Relaxed structures from a DFT study of Al(CH3CH(CH2)CH3)3 adsorbed on Al-terminated θ-CuAl2(001) precovered with 1.6 acac per nm²

They can include metastable forms and reference structures, such as a clean host or a free molecule. Learned potentials proposed many of the starting structures, and made any amorphous part.

A slab (Al80C15Cu30H21O6), relaxed in rev-vdW-DF2 with the first 60 atoms held:
152
Lattice="13.5152 0 0 0 13.5152 0 0 0 27.5" pbc="T T F"
Al 2.275 0.068 6
Al 5.474 0.428 6
Al 13.447 2.275 6
Al 3.131 2.635 6
Al 7.681 2.771 6
Al 10.88 3.131 6
Al 5.338 4.978 6
Al 8.537 5.338 6
Al 13.087 5.474 6
Al 2.771 5.834 6
Al 10.744 7.681 6
Al 0.428 8.041 6
Al 4.978 8.177 6
Al 8.177 8.537 6
Al 2.635 10.384 6
Al 5.834 10.744 6
Al 10.384 10.88 6
Al 0.068 11.24 6
Al 8.041 13.087 6
Al 11.24 13.447 6
Cu 0 0 7.218
Cu 9.461 1.352 7.218
Cu 5.406 2.703 7.218
Cu 1.352 4.055 7.218
Cu 10.812 5.406 7.218
Cu 6.758 6.758 7.218
Cu 2.703 8.109 7.218
Cu 12.164 9.461 7.218
Cu 8.109 10.812 7.218
Cu 4.055 12.164 7.218
Al 3.987 0.924 8.435
Al 7.186 1.284 8.435
Al 11.736 1.419 8.435
Al 1.419 1.779 8.435
Al 9.393 3.627 8.435
Al 12.591 3.987 8.435
Al 3.627 4.122 8.435
Al 6.826 4.482 8.435
Al 1.284 6.33 8.435
Al 4.482 6.69 8.435
Al 9.033 6.826 8.435
Al 12.232 7.186 8.435
Al 6.69 9.033 8.435
Al 9.889 9.393 8.435
Al 0.924 9.529 8.435
Al 4.122 9.889 8.435
Al 12.096 11.736 8.435
Al 1.779 12.096 8.435
Al 6.33 12.232 8.435
Al 9.529 12.591 8.435
Cu 0 0 9.653
Cu 9.461 1.352 9.653
Cu 5.406 2.703 9.653
Cu 1.352 4.055 9.653
Cu 10.812 5.406 9.653
Cu 6.758 6.758 9.653
Cu 2.703 8.109 9.653
Cu 12.164 9.461 9.653
Cu 8.109 10.812 9.653
Cu 4.055 12.164 9.653
Al 10.407 10.948 10.724
Al 2.292 0.074 10.773
Al 13.438 2.266 10.84
Al 3.149 2.621 10.834
Al 7.709 2.789 10.759
Al 10.897 3.116 10.804
Al 5.311 4.995 10.821
Al 8.548 5.315 10.763
Al 13.09 5.429 10.848
Al 2.785 5.827 10.797
Al 10.687 7.704 10.836
Al 0.416 7.976 10.762
Al 5.018 8.178 10.841
Al 2.583 10.436 10.787
Al 5.856 10.765 10.842
Al 8.011 13.088 10.847
Al 5.452 0.43 10.905
Al 8.121 8.562 10.939
Al 0.03 11.27 10.9
Al 11.286 13.469 10.907
Cu 0.036 0.002 12.089
Cu 5.399 2.705 12.123
Cu 1.359 4.038 12.135
Cu 10.828 5.42 12.144
Cu 6.778 6.738 12.077
Cu 2.741 8.105 12.135
Cu 12.196 9.458 12.128
Cu 8.074 10.805 12.139
Cu 4.078 12.184 12.137
Cu 9.512 1.291 12.184
Al 4.275 9.86 12.902
Al 7.217 1.279 13.001
Al 1.613 1.736 13.028
Al 6.946 4.436 13.013
Al 12.41 7.137 13.032
Al 1.004 9.602 12.96
Al 9.704 12.431 13.025
Al 9.433 3.592 13.119
Al 12.529 3.788 13.053
Al 3.673 4.307 13.058
Al 8.996 6.713 13.115
Al 9.956 9.49 13.061
Al 1.377 6.307 13.151
Al 4.576 6.794 13.331
Al 1.91 12.435 13.29
Al 4.099 0.897 13.414
Al 11.771 1.268 13.4
Al 12.207 11.721 13.444
Al 6.323 11.941 13.422
Al 6.65 8.854 13.629
O 9.364 8.157 14.243
O 1.284 10.939 14.231
O 6.613 0.089 14.286
O 5.507 7.557 14.814
O 12.067 0.396 14.97
C 5.366 0.54 15.032
C 8.102 8.537 15.046
O 5.928 11.072 14.958
C 0.002 11.384 14.997
H 6.125 2.576 15.256
H 12.992 9.305 15.434
H 8.903 10.529 15.457
C 13.182 0.27 15.706
C 6.346 6.92 15.693
C 0.393 12.63 15.712
H 0.222 2.336 15.838
H 5.315 5.044 15.813
C 7.635 7.331 15.786
C 5.762 1.74 15.877
C 5.078 11.637 15.857
C 4.82 12.968 15.885
C 8.552 9.632 15.997
C 13.206 10.252 15.961
H 3.823 9.93 16.174
H 4.886 2.105 16.436
H 1.241 12.567 16.408
C 0.053 1.475 16.509
C 5.731 5.815 16.485
H 8.289 6.855 16.528
H 12.313 10.513 16.55
H 6.55 1.468 16.602
H 9.369 9.273 16.649
H 7.709 9.949 16.626
H 4.109 13.317 16.64
H 0.53 10.08 16.661
C 4.429 10.641 16.766
H 0.962 1.297 17.098
H 4.889 6.198 17.084
H 12.745 1.758 17.184
H 6.467 5.349 17.151
H 5.191 10.044 17.293
H 3.78 11.127 17.506

A slab (Al80C15Cu30H21O6), relaxed in rev-vdW-DF2 with the first 60 atoms held:
152
Lattice="13.5152 0 0 0 13.5152 0 0 0 27.5" pbc="T T F"
Al 2.275 0.068 6
Al 5.474 0.428 6
Al 13.447 2.275 6
Al 3.131 2.635 6
Al 7.681 2.771 6
Al 10.88 3.131 6
Al 5.338 4.978 6
Al 8.537 5.338 6
Al 13.087 5.474 6
Al 2.771 5.834 6
Al 10.744 7.681 6
Al 0.428 8.041 6
Al 4.978 8.177 6
Al 8.177 8.537 6
Al 2.635 10.384 6
Al 5.834 10.744 6
Al 10.384 10.88 6
Al 0.068 11.24 6
Al 8.041 13.087 6
Al 11.24 13.447 6
Cu 0 0 7.218
Cu 9.461 1.352 7.218
Cu 5.406 2.703 7.218
Cu 1.352 4.055 7.218
Cu 10.812 5.406 7.218
Cu 6.758 6.758 7.218
Cu 2.703 8.109 7.218
Cu 12.164 9.461 7.218
Cu 8.109 10.812 7.218
Cu 4.055 12.164 7.218
Al 3.987 0.924 8.435
Al 7.186 1.284 8.435
Al 11.736 1.419 8.435
Al 1.419 1.779 8.435
Al 9.393 3.627 8.435
Al 12.591 3.987 8.435
Al 3.627 4.122 8.435
Al 6.826 4.482 8.435
Al 1.284 6.33 8.435
Al 4.482 6.69 8.435
Al 9.033 6.826 8.435
Al 12.232 7.186 8.435
Al 6.69 9.033 8.435
Al 9.889 9.393 8.435
Al 0.924 9.529 8.435
Al 4.122 9.889 8.435
Al 12.096 11.736 8.435
Al 1.779 12.096 8.435
Al 6.33 12.232 8.435
Al 9.529 12.591 8.435
Cu 0 0 9.653
Cu 9.461 1.352 9.653
Cu 5.406 2.703 9.653
Cu 1.352 4.055 9.653
Cu 10.812 5.406 9.653
Cu 6.758 6.758 9.653
Cu 2.703 8.109 9.653
Cu 12.164 9.461 9.653
Cu 8.109 10.812 9.653
Cu 4.055 12.164 9.653
Al 10.408 10.954 10.714
Al 2.297 0.087 10.76
Al 13.441 2.269 10.85
Al 7.702 2.786 10.753
Al 10.898 3.119 10.808
Al 5.313 4.987 10.806
Al 8.544 5.309 10.767
Al 2.785 5.828 10.788
Al 10.68 7.71 10.832
Al 0.408 7.97 10.758
Al 5.016 8.16 10.815
Al 2.568 10.44 10.78
Al 5.854 10.735 10.808
Al 5.446 0.437 10.918
Al 3.153 2.636 10.853
Al 13.085 5.42 10.855
Al 0.025 11.272 10.902
Al 8.003 13.099 10.852
Al 11.288 13.472 10.904
Al 8.099 8.563 10.961
Cu 0.038 0.005 12.087
Cu 10.811 5.426 12.148
Cu 6.77 6.724 12.079
Cu 2.725 8.088 12.128
Cu 12.196 9.459 12.123
Cu 8.083 10.805 12.12
Cu 4.086 12.167 12.134
Cu 9.514 1.296 12.183
Cu 5.373 2.704 12.156
Cu 1.373 4.034 12.151
Al 4.27 9.826 12.844
Al 7.228 1.336 13.025
Al 1.639 1.721 13.032
Al 6.926 4.446 13.029
Al 12.387 7.142 13.032
Al 0.998 9.59 12.961
Al 9.708 12.439 13.014
Al 9.419 3.597 13.117
Al 12.524 3.797 13.061
Al 3.706 4.43 13.057
Al 1.347 6.309 13.142
Al 8.988 6.769 13.096
Al 9.962 9.527 13.057
Al 6.347 12.016 13.3
Al 1.901 12.409 13.253
Al 4.112 0.836 13.448
Al 11.775 1.274 13.397
Al 4.666 6.945 13.386
Al 12.208 11.723 13.441
Al 6.612 9.232 14.011
O 9.373 8.199 14.24
O 1.281 10.933 14.231
O 6.66 0.082 14.277
O 5.587 7.716 14.919
O 6.218 10.996 14.879
O 12.06 0.386 14.962
C -0.001 11.379 14.995
C 5.407 0.428 15.053
C 8.207 8.611 15.144
H 6.024 2.5 15.345
H 12.984 9.298 15.425
H 9.165 10.529 15.584
C 13.17 0.261 15.706
C 0.382 12.622 15.718
H 0.209 2.327 15.844
H 5.372 5.149 15.786
C 6.426 7.015 15.761
C 5.319 11.476 15.823
C 5.74 1.618 15.942
C 7.721 7.397 15.858
C 4.971 12.781 15.873
C 13.201 10.242 15.955
C 8.802 9.627 16.109
H 4.176 9.684 16.137
H 1.227 12.56 16.418
C 0.032 1.466 16.513
H 4.855 1.897 16.537
C 5.795 5.882 16.495
H 12.308 10.504 16.545
H 6.565 1.377 16.635
H 8.379 6.87 16.561
H 4.239 13.044 16.642
H 9.645 9.188 16.673
H 0.524 10.066 16.654
C 4.758 10.42 16.719
H 8.04 9.962 16.828
H 0.935 1.289 17.113
H 6.524 5.375 17.14
H 4.954 6.245 17.11
H 12.717 1.75 17.179
H 5.565 9.862 17.224
H 4.103 10.86 17.483

A slab (Al80C15Cu30H21O6), relaxed in rev-vdW-DF2 with the first 60 atoms held:
152
Lattice="13.5152 0 0 0 13.5152 0 0 0 27.5" pbc="T T F"
Al 2.275 0.068 6
Al 5.474 0.428 6
Al 13.447 2.275 6
Al 3.131 2.635 6
Al 7.681 2.771 6
Al 10.88 3.131 6
Al 5.338 4.978 6
Al 8.537 5.338 6
Al 13.087 5.474 6
Al 2.771 5.834 6
Al 10.744 7.681 6
Al 0.428 8.041 6
Al 4.978 8.177 6
Al 8.177 8.537 6
Al 2.635 10.384 6
Al 5.834 10.744 6
Al 10.384 10.88 6
Al 0.068 11.24 6
Al 8.041 13.087 6
Al 11.24 13.447 6
Cu 0 0 7.218
Cu 9.461 1.352 7.218
Cu 5.406 2.703 7.218
Cu 1.352 4.055 7.218
Cu 10.812 5.406 7.218
Cu 6.758 6.758 7.218
Cu 2.703 8.109 7.218
Cu 12.164 9.461 7.218
Cu 8.109 10.812 7.218
Cu 4.055 12.164 7.218
Al 3.987 0.924 8.435
Al 7.186 1.284 8.435
Al 11.736 1.419 8.435
Al 1.419 1.779 8.435
Al 9.393 3.627 8.435
Al 12.591 3.987 8.435
Al 3.627 4.122 8.435
Al 6.826 4.482 8.435
Al 1.284 6.33 8.435
Al 4.482 6.69 8.435
Al 9.033 6.826 8.435
Al 12.232 7.186 8.435
Al 6.69 9.033 8.435
Al 9.889 9.393 8.435
Al 0.924 9.529 8.435
Al 4.122 9.889 8.435
Al 12.096 11.736 8.435
Al 1.779 12.096 8.435
Al 6.33 12.232 8.435
Al 9.529 12.591 8.435
Cu 0 0 9.653
Cu 9.461 1.352 9.653
Cu 5.406 2.703 9.653
Cu 1.352 4.055 9.653
Cu 10.812 5.406 9.653
Cu 6.758 6.758 9.653
Cu 2.703 8.109 9.653
Cu 12.164 9.461 9.653
Cu 8.109 10.812 9.653
Cu 4.055 12.164 9.653
Al 2.275 0.091 10.788
Al 5.459 0.422 10.843
Al 3.114 2.62 10.813
Al 7.707 2.803 10.802
Al 5.317 5 10.824
Al 8.543 5.34 10.77
Al 2.767 5.831 10.775
Al 10.658 7.681 10.764
Al 0.443 7.972 10.822
Al 5.841 10.7 10.79
Al 10.416 10.995 10.787
Al 0.145 11.231 10.763
Al 8.013 13.094 10.766
Al 11.267 0.041 10.92
Al 13.432 2.298 10.901
Al 10.886 3.136 10.922
Al 13.071 5.391 10.894
Al 4.989 8.145 10.925
Al 8.114 8.537 10.896
Al 2.687 10.366 10.858
Cu 0.001 0.067 12.144
Cu 9.439 1.383 12.079
Cu 5.4 2.686 12.128
Cu 1.377 4.044 12.069
Cu 6.754 6.73 12.084
Cu 8.162 10.784 12.141
Cu 4.062 12.184 12.118
Cu 10.813 5.394 12.173
Cu 2.736 8.099 12.207
Cu 12.177 9.449 12.164
Al 12.396 7.13 12.948
Al 9.883 9.21 12.942
Al 3.794 0.976 13.041
Al 7.146 1.184 13.047
Al 3.694 4.245 13.016
Al 6.975 4.39 13.005
Al 12.092 11.76 13
Al 0.993 9.685 13.056
Al 4.328 9.919 13.062
Al 1.786 12.18 13.124
Al 6.341 12.175 13.116
Al 9.313 12.702 13.172
Al 1.68 6.156 13.312
Al 8.874 6.42 13.301
Al 11.674 1.46 13.38
Al 1.303 1.873 13.369
Al 9.504 3.55 13.393
Al 12.681 3.971 13.366
Al 4.571 6.753 13.394
Al 6.77 8.956 13.421
O 0.092 6.516 14.231
O 9.29 7.99 14.228
O 10.822 12.383 14.226
C 11.194 0.199 14.956
O 0.865 2.504 15.009
O 9.991 2.873 15.003
C 13.186 5.202 14.958
O 5.31 7.273 14.969
C 8.002 8.427 14.989
H 11.209 6.035 15.385
H 8.87 10.39 15.415
H 13.199 12.954 15.396
C 9.963 0.605 15.687
C 9.457 1.868 15.721
C 1.392 3.504 15.73
C 0.893 4.772 15.695
C 6.279 6.72 15.712
C 7.554 7.206 15.714
H 3.376 2.724 15.94
H 7.477 2.663 15.922
H 5.476 4.74 15.874
C 12.077 5.606 15.916
C 8.452 9.518 15.947
C 12.31 13.343 15.92
H 1.332 5.502 16.391
H 8.265 6.753 16.42
H 9.518 13.38 16.367
H 12.626 0.729 16.468
H 11.723 4.713 16.454
C 5.86 5.539 16.534
H 7.586 9.866 16.531
C 8.277 2.252 16.563
C 2.566 3.118 16.58
H 11.971 12.585 16.649
H 12.436 6.347 16.653
H 9.216 9.141 16.651
H 7.88 1.398 17.126
H 6.69 5.141 17.132
H 2.947 3.966 17.163
H 5.032 5.822 17.203
H 2.282 2.303 17.265
H 8.562 3.051 17.267

A slab (Al80C15Cu30H21O6), relaxed in rev-vdW-DF2 with the first 60 atoms held:
152
Lattice="13.5152 0 0 0 13.5152 0 0 0 27.5" pbc="T T F"
Al 2.275 0.068 6
Al 5.474 0.428 6
Al 13.447 2.275 6
Al 3.131 2.635 6
Al 7.681 2.771 6
Al 10.88 3.131 6
Al 5.338 4.978 6
Al 8.537 5.338 6
Al 13.087 5.474 6
Al 2.771 5.834 6
Al 10.744 7.681 6
Al 0.428 8.041 6
Al 4.978 8.177 6
Al 8.177 8.537 6
Al 2.635 10.384 6
Al 5.834 10.744 6
Al 10.384 10.88 6
Al 0.068 11.24 6
Al 8.041 13.087 6
Al 11.24 13.447 6
Cu 0 0 7.218
Cu 9.461 1.352 7.218
Cu 5.406 2.703 7.218
Cu 1.352 4.055 7.218
Cu 10.812 5.406 7.218
Cu 6.758 6.758 7.218
Cu 2.703 8.109 7.218
Cu 12.164 9.461 7.218
Cu 8.109 10.812 7.218
Cu 4.055 12.164 7.218
Al 3.987 0.924 8.435
Al 7.186 1.284 8.435
Al 11.736 1.419 8.435
Al 1.419 1.779 8.435
Al 9.393 3.627 8.435
Al 12.591 3.987 8.435
Al 3.627 4.122 8.435
Al 6.826 4.482 8.435
Al 1.284 6.33 8.435
Al 4.482 6.69 8.435
Al 9.033 6.826 8.435
Al 12.232 7.186 8.435
Al 6.69 9.033 8.435
Al 9.889 9.393 8.435
Al 0.924 9.529 8.435
Al 4.122 9.889 8.435
Al 12.096 11.736 8.435
Al 1.779 12.096 8.435
Al 6.33 12.232 8.435
Al 9.529 12.591 8.435
Cu 0 0 9.653
Cu 9.461 1.352 9.653
Cu 5.406 2.703 9.653
Cu 1.352 4.055 9.653
Cu 10.812 5.406 9.653
Cu 6.758 6.758 9.653
Cu 2.703 8.109 9.653
Cu 12.164 9.461 9.653
Cu 8.109 10.812 9.653
Cu 4.055 12.164 9.653
Al 2.265 0.027 10.845
Al 5.487 0.425 10.811
Al 13.388 2.323 10.787
Al 3.109 2.58 10.768
Al 7.713 2.819 10.771
Al 5.324 5.027 10.844
Al 13.108 5.51 10.758
Al 10.703 7.709 10.799
Al 4.999 8.167 10.763
Al 5.845 10.703 10.804
Al 0.115 11.219 10.756
Al 8.025 13.095 10.767
Al 11.194 13.347 10.787
Al 10.812 3.177 10.916
Al 8.575 5.389 10.93
Al 2.728 5.867 10.922
Al 0.46 8.039 10.91
Al 8.163 8.542 10.925
Al 2.639 10.37 10.855
Al 10.352 10.776 10.934
Cu 10.851 5.421 12.049
Cu 13.49 0.025 12.146
Cu 9.507 1.358 12.14
Cu 5.384 2.703 12.113
Cu 1.354 4.078 12.134
Cu 2.737 8.111 12.086
Cu 12.203 9.467 12.144
Cu 8.094 10.788 12.106
Cu 4.054 12.131 12.14
Cu 6.825 6.747 12.228
Al 11.824 1.615 12.95
Al 1.541 1.766 13.028
Al 3.672 4.203 12.979
Al 6.986 4.325 13.014
Al 12.257 7.169 13.047
Al 4.348 9.814 13.018
Al 12.097 11.749 13.016
Al 6.353 12.337 13.04
Al 3.999 0.896 13.124
Al 7.222 1.334 13.105
Al 1.702 11.946 13.068
Al 4.607 6.994 13.248
Al 9.283 12.653 13.177
Al 12.746 4.442 13.296
Al 9.188 6.845 13.313
Al 0.943 9.447 13.322
Al 6.874 8.993 13.439
Al 9.934 9.4 13.442
Al 9.498 3.874 13.604
Al 1.329 6.488 13.558
O 12.126 2.946 14.245
O 10.694 12.028 14.223
O 3.959 5.548 14.252
O 9.347 5.617 14.768
O 1.186 8.323 14.808
C 10.843 3.28 15.04
C 2.681 5.959 15.02
O 7.689 9.278 15.036
C 10.247 10.748 14.998
H 10.419 1.154 15.335
H 2.157 3.867 15.385
H 12.326 10.219 15.463
C 10.322 5.602 15.723
C 2.23 8.308 15.684
C 7.846 10.41 15.743
C 9.001 11.133 15.718
C 11.109 4.503 15.845
C 3.003 7.197 15.781
H 2.628 10.411 15.809
C 10.586 2.072 15.925
C 2.368 4.795 15.945
H 10.622 7.703 15.927
H 5.78 10.954 15.911
C 11.388 10.498 15.975
H 9.064 11.999 16.392
H 9.682 2.244 16.529
H 1.47 5.031 16.538
H 3.801 7.174 16.535
C 2.432 9.556 16.48
H 11.434 1.892 16.611
H 3.203 4.599 16.642
C 10.415 6.828 16.565
C 6.658 10.811 16.567
H 11.579 11.397 16.589
H 11.853 4.473 16.652
H 11.122 9.676 16.655
H 1.518 9.801 17.046
H 9.451 7.023 17.064
H 6.839 11.736 17.128
H 3.273 9.449 17.177
H 11.208 6.737 17.318
H 6.398 10.003 17.27

A slab (Al81C27Cu30H48O6), relaxed in rev-vdW-DF2 with the first 60 atoms held:
192
Lattice="13.5152 0 0 0 13.5152 0 0 0 30" pbc="T T F"
Al 2.275 0.068 6
Al 5.474 0.428 6
Al 13.447 2.275 6
Al 3.131 2.635 6
Al 7.681 2.771 6
Al 10.88 3.131 6
Al 5.338 4.978 6
Al 8.537 5.338 6
Al 13.087 5.474 6
Al 2.771 5.834 6
Al 10.744 7.681 6
Al 0.428 8.041 6
Al 4.978 8.177 6
Al 8.177 8.537 6
Al 2.635 10.384 6
Al 5.834 10.744 6
Al 10.384 10.88 6
Al 0.068 11.24 6
Al 8.041 13.087 6
Al 11.24 13.447 6
Cu 0 0 7.218
Cu 9.461 1.352 7.218
Cu 5.406 2.703 7.218
Cu 1.352 4.055 7.218
Cu 10.812 5.406 7.218
Cu 6.758 6.758 7.218
Cu 2.703 8.109 7.218
Cu 12.164 9.461 7.218
Cu 8.109 10.812 7.218
Cu 4.055 12.164 7.218
Al 3.987 0.924 8.435
Al 7.186 1.284 8.435
Al 11.736 1.419 8.435
Al 1.419 1.779 8.435
Al 9.393 3.627 8.435
Al 12.591 3.987 8.435
Al 3.627 4.122 8.435
Al 6.826 4.482 8.435
Al 1.284 6.33 8.435
Al 4.482 6.69 8.435
Al 9.033 6.826 8.435
Al 12.232 7.186 8.435
Al 6.69 9.033 8.435
Al 9.889 9.393 8.435
Al 0.924 9.529 8.435
Al 4.122 9.889 8.435
Al 12.096 11.736 8.435
Al 1.779 12.096 8.435
Al 6.33 12.232 8.435
Al 9.529 12.591 8.435
Cu 0 0 9.653
Cu 9.461 1.352 9.653
Cu 5.406 2.703 9.653
Cu 1.352 4.055 9.653
Cu 10.812 5.406 9.653
Cu 6.758 6.758 9.653
Cu 2.703 8.109 9.653
Cu 12.164 9.461 9.653
Cu 8.109 10.812 9.653
Cu 4.055 12.164 9.653
Al 5.527 0.409 10.728
Al 5.263 5.018 10.73
Al 13.124 5.54 10.713
Al 13.384 2.287 10.785
Al 8.508 5.317 10.839
Al 10.699 7.665 10.842
Al 4.954 8.194 10.799
Al 2.663 10.342 10.831
Al 5.836 10.726 10.823
Al 10.402 10.894 10.781
Al 0.095 11.213 10.791
Al 8.035 13.081 10.829
Al 11.249 13.414 10.761
Al 2.309 0.102 10.852
Al 3.173 2.661 10.9
Al 7.71 2.783 10.9
Al 10.85 3.136 10.877
Al 2.725 5.833 10.926
Al 0.46 8.071 10.856
Al 8.149 8.547 10.879
Cu 6.731 6.854 12.023
Cu 9.487 1.304 12.055
Cu 5.475 2.741 12.122
Cu 1.376 4.008 12.116
Cu 10.76 5.379 12.128
Cu 8.105 10.787 12.138
Cu 4.049 12.138 12.121
Cu 0.023 0.002 12.157
Cu 2.653 8.064 12.238
Cu 12.198 9.39 12.196
Al 1.704 11.762 12.93
Al 1.48 1.743 13.033
Al 12.631 3.992 13.022
Al 12.485 6.972 12.971
Al 9.876 9.287 12.98
Al 4.244 0.84 13.097
Al 6.612 4.715 13.143
Al 4.507 6.601 13.07
Al 4.312 9.797 13.056
Al 12.059 11.706 13.075
Al 6.371 12.348 13.06
Al 9.583 12.564 13.078
Al 7.229 1.341 13.228
Al 11.675 1.251 13.158
Al 8.905 6.518 13.236
Al 9.392 3.433 13.33
Al 3.708 4.049 13.376
Al 6.773 8.981 13.41
Al 1.472 6.059 13.523
Al 0.787 9.073 13.597
O 2.894 1.472 14.22
O 11.95 2.746 14.277
O 9.261 8.029 14.253
O 7.934 5.484 14.507
O 8.021 2.38 14.601
C 10.634 3.25 14.93
C 3.269 2.803 14.953
C 8.025 8.499 15.023
H 11.552 5.218 15.227
O 1.909 5.515 15.192
H 5.317 2.092 15.345
H 11.659 8.658 15.293
H 8.871 10.502 15.268
Al 1.101 11.21 15.432
H 4.425 11.375 15.406
C 8.746 1.844 15.642
H 1.833 8.213 15.598
C 7.489 6.069 15.698
C 0.938 8.859 15.706
C 10.046 2.188 15.783
C 2.113 3.194 15.787
C 11.006 4.441 15.792
H 12.031 11.028 15.825
H 11.805 13.387 15.771
C 4.401 2.393 15.885
C 7.527 7.403 15.896
C 8.461 9.68 15.88
H 7.569 0.079 15.953
C 1.613 4.447 15.959
H 13.492 7.013 16.033
H 3.681 9.135 16.117
H 0.616 0.598 16.167
H 6.182 4.468 16.216
H 10.09 4.913 16.182
C 11.922 8.406 16.331
C 12.852 11.59 16.304
H 7.588 10.086 16.417
H 2.681 12.902 16.382
C 7.988 0.92 16.534
H 4.079 1.556 16.532
H 1.801 2.455 16.535
H 4.654 3.238 16.54
C 13.394 8.019 16.469
H 1.357 9.564 16.468
C 4.089 11.268 16.46
H 10.604 1.806 16.644
H 11.281 7.562 16.637
H 9.219 9.382 16.625
C 2.654 11.809 16.561
H 11.622 4.129 16.652
C 6.982 5.068 16.677
C 12.334 12.989 16.662
C 4.198 9.788 16.835
H 13.37 5.283 16.906
H 7.134 7.736 16.861
H 5.25 9.463 16.862
C 13.44 0.464 17.015
H 7.133 1.442 16.995
H 7.779 4.363 16.971
H 11.659 9.265 16.964
H 5.026 13.155 17.05
C 0.765 4.731 17.164
H 6.091 11.739 17.225
H 8.631 0.517 17.325
H 13.027 1.456 17.261
H 13.032 11.046 17.258
C 5.051 12.09 17.327
H 10.467 12.235 17.517
H 6.584 5.556 17.576
H 2.308 11.701 17.613
H 0.49 3.802 17.679
H 3.764 9.606 17.835
C 11.313 12.88 17.802
H 0.513 0.116 17.881
H 1.336 5.358 17.867
C 0.255 7.947 17.955
H 10.914 0.347 18.105
H 1.297 7.622 18.094
H 0.148 8.943 18.418
H 4.772 12.013 18.392
H 13.115 7.254 18.506
H 11.79 12.433 18.691
